Relaxed point defects in Sc2NiGa8 (P4/mmm)

Each is one defect in a periodic cell, named by the atoms that it adds and removes. Nearby atoms may have rearranged, and its site needn't be the most stable one. Unless it was free, the lattice is the bulk crystal's, which may come from another functional.

One interstitial H atom (Ga16HNi2Sc4), relaxed in r2SCAN with the lattice free:
23
Lattice="-4.1382 -4.1189 -0.0038 0 8.2379 0 -0.0094 20.5947 -10.6671" pbc="T T T"
Ni -4.145 16.434 -10.63
Ni -4.145 20.563 -10.63
Ga -2.078 16.441 -9.33
Ga -4.141 18.498 -9.326
Ga -0.041 18.498 -9.315
Ga -2.078 20.555 -9.33
Ga -2.112 14.379 -7.469
Ga -2.085 18.498 -7.354
Sc -4.144 12.332 -7.347
Sc -4.144 16.427 -7.347
Ga -0.212 14.379 -5.503
Ga -0.032 10.26 -5.298
Ga -2.071 12.351 -5.337
Ga -2.071 16.407 -5.337
H -3.514 10.26 -3.963
Sc -4.111 3.982 -3.331
Sc -4.111 8.3 -3.331
Ga -2.128 6.141 -3.195
Ga -1.869 10.26 -3.1
Ga -2.059 4.067 -1.291
Ga -4.052 6.141 -1.27
Ga -0.023 6.141 -1.254
Ga -2.059 8.216 -1.291
